Relaxed structures: GaAs/Al0.875Ga0.125P0.6875Sb0.3125 on GaAs(001)

Each layer is strained to the substrate's lattice, and an alloy is one quasirandom cell.

A superlattice of the two layers (Al21As24Ga27P15Sb9), relaxed in r2SCAN:
96
Lattice="7.9917 0 0 0 7.9917 0 0 0 34.0121" pbc="T T T"
Ga 0.052 3.99 0.647
Ga 0.013 0.009 0.702
Ga 3.993 0.1 0.848
Ga 3.955 3.883 0.781
As 6.03 3.979 2.087
As 1.966 0.019 2.18
As 6.034 0.017 2.159
As 1.968 3.973 2.169
Ga 1.992 5.992 3.547
Ga 6.003 5.979 3.518
Ga 1.964 1.998 3.592
Ga 6.039 2.014 3.553
As 4.009 2.003 4.933
As 4.004 5.989 4.932
As 7.987 2.003 5.007
As 7.987 5.988 4.953
Ga 4.001 0.001 6.342
Ga 3.998 3.996 6.348
Ga 7.991 4.007 6.378
Ga 7.988 7.98 6.372
As 2.005 3.999 7.763
As 5.987 4 7.763
As 2.006 7.988 7.764
As 5.988 7.988 7.765
Ga 2 2.003 9.169
Ga 5.991 2 9.162
Ga 2.001 5.99 9.173
Ga 5.991 5.992 9.166
As 4.001 2.006 10.575
As 7.985 2.007 10.571
As 4.002 5.986 10.568
As 7.986 5.988 10.572
Ga 7.989 0.003 11.963
Ga 4.011 4.002 11.989
Ga 7.974 3.997 11.996
Ga 3.996 7.986 11.954
As 2.003 7.987 13.348
As 2.002 4.003 13.367
As 5.986 4.003 13.44
As 5.985 7.989 13.361
Ga 2.016 1.994 14.739
Ga 5.97 1.958 14.803
Ga 1.993 6 14.765
Ga 5.989 6.041 14.824
As 0.029 1.952 16.136
As 3.959 1.964 16.222
As 0.025 6.035 16.207
As 3.959 6.043 16.216
Al 0.001 3.96 17.481
Al 0.138 0.037 17.648
Al 3.981 4.011 17.552
Al 3.835 0 17.711
Sb 6.013 0.027 19.145
Sb 6.021 3.955 19.143
P 1.953 0.035 19.177
Sb 1.956 3.967 19.155
Ga 1.867 6.116 20.585
Al 1.972 1.87 20.709
Al 6.193 5.989 20.713
Al 6.006 1.986 20.835
P 0.023 1.977 22.121
P 3.964 1.965 22.051
P 0.058 6.014 22.138
Sb 3.989 6.006 22.069
Al 0.022 3.983 23.449
Al 0.004 0.012 23.471
Al 3.99 0.153 23.529
Ga 3.967 3.84 23.48
P 1.999 0.046 24.796
P 5.989 0.045 24.79
P 2.002 3.948 24.798
P 5.98 3.952 24.791
Al 2.116 5.993 26.019
Al 5.855 6.012 26.044
Al 1.997 1.997 26.154
Al 5.993 1.977 26.176
P 0.02 1.949 27.457
P 3.974 1.978 27.493
Sb 0.006 6.014 27.524
P 3.966 6.032 27.481
Al 3.983 4.009 28.756
Al 3.863 0.012 28.89
Al 7.985 3.796 28.865
Al 0.141 0.178 29.001
P 2.017 0.079 30.428
Sb 5.979 0.06 30.43
Sb 5.964 3.93 30.445
Sb 2.011 3.954 30.443
Ga 1.885 6.144 31.815
Al 2.034 1.869 32.012
Al 6.185 5.999 31.963
Al 5.956 1.983 32.162
P 0.035 1.97 33.35
P 0.073 6.028 33.35
Sb 3.985 6.019 33.338
P 3.958 1.959 33.435
